Relaxed crystal structures

ScCo4Ge6 (I-42m), relaxed in r2SCAN:
{"group": "I-42m", "cell": {"a": 6.153, "c": 8.492}, "sites": [["Sc", "2a", 0, 0, 0], ["Co", "8i", 0.1813, 0.1813, 0.4205], ["Ge", "4c", 0, 0.5, 0], ["Ge", "8i", 0.1689, 0.1689, 0.7025]]}

Sc6Co2Ge (Immm), relaxed in r2SCAN:
{"group": "Immm", "cell": {"a": 8.72, "b": 8.768, "c": 9.046}, "sites": [["Sc", "8l", 0, 0.2971, 0.2381], ["Sc", "8m", 0.1921, 0, 0.1738], ["Sc", "8n", 0.2776, 0.3178, 0], ["Co", "4g", 0, 0.1581, 0], ["Co", "4i", 0, 0, 0.38], ["Ge", "2b", 0, 0.5, 0.5], ["Ge", "2d", 0.5, 0, 0.5]]}

Sc6Co2Ge (P-62m), relaxed in r2SCAN:
{"group": "P-62m", "cell": {"a": 7.284, "c": 3.868}, "sites": [["Sc", "3f", 0.2699, 0, 0], ["Sc", "3g", 0.5955, 0, 0.5], ["Co", "2c", "1/3", "2/3", 0], ["Ge", "1b", 0, 0, 0.5]]}

Sc6CoGe2 (P-62m), relaxed in r2SCAN:
{"group": "P-62m", "cell": {"a": 7.325, "c": 3.869}, "sites": [["Sc", "3f", 0.2443, 0, 0], ["Sc", "3g", 0.5923, 0, 0.5], ["Ge", "2c", "1/3", "2/3", 0], ["Co", "1b", 0, 0, 0.5]]}

Sc3Co2 (C2/m), relaxed in r2SCAN:
{"group": "C2/m", "cell": {"a": 13.255, "b": 3.328, "c": 8.864, "beta": 112.25}, "sites": [["Sc", "4i", 0.1019, 0, 0.1935], ["Sc", "4i", 0.3601, 0, 0.108], ["Sc", "4i", 0.3647, 0, 0.4728], ["Co", "4i", 0.0287, 0, 0.6556], ["Co", "4i", 0.2456, 0, 0.7748]]}

Sc3Co2 (C2/m), relaxed in PBEsol:
{"group": "C2/m", "cell": {"a": 12.287, "b": 3.554, "c": 8.446, "beta": 111.31}, "sites": [["Sc", "4i", 0.1064, 0, 0.181], ["Sc", "4i", 0.3621, 0, 0.1207], ["Sc", "4i", 0.3663, 0, 0.5034], ["Co", "4i", 0.0349, 0, 0.6486], ["Co", "4i", 0.2432, 0, 0.7514]]}

Sc2Co (I4/mcm), no spin, relaxed in r2SCAN:
{"group": "I4/mcm", "cell": {"a": 6.275, "c": 5.625}, "sites": [["Sc", "8h", 0.1791, 0.6791, 0], ["Co", "4a", 0, 0, 0.25]]}

Sc3Co2 (R-3), relaxed in r2SCAN:
{"group": "R-3", "cell": {"a": 7.998, "c": 14.478}, "sites": [["Sc", "3b", 0, 0, 0.5], ["Sc", "6c", 0, 0, 0.2864], ["Sc", "18f", 0.2405, -0.0182, 0.0946], ["Co", "18f", 0.5894, -0.0154, 0.062]]}

ScCo4Ge6 (R-3m), relaxed in r2SCAN:
{"group": "R-3m", "cell": {"a": 5.107, "c": 20.82}, "sites": [["Sc", "3a", 0, 0, 0], ["Co", "6c", 0, 0, 0.3321], ["Co", "6c", 0, 0, 0.148], ["Ge", "18h", 0.4989, 0.5011, 0.0921]]}
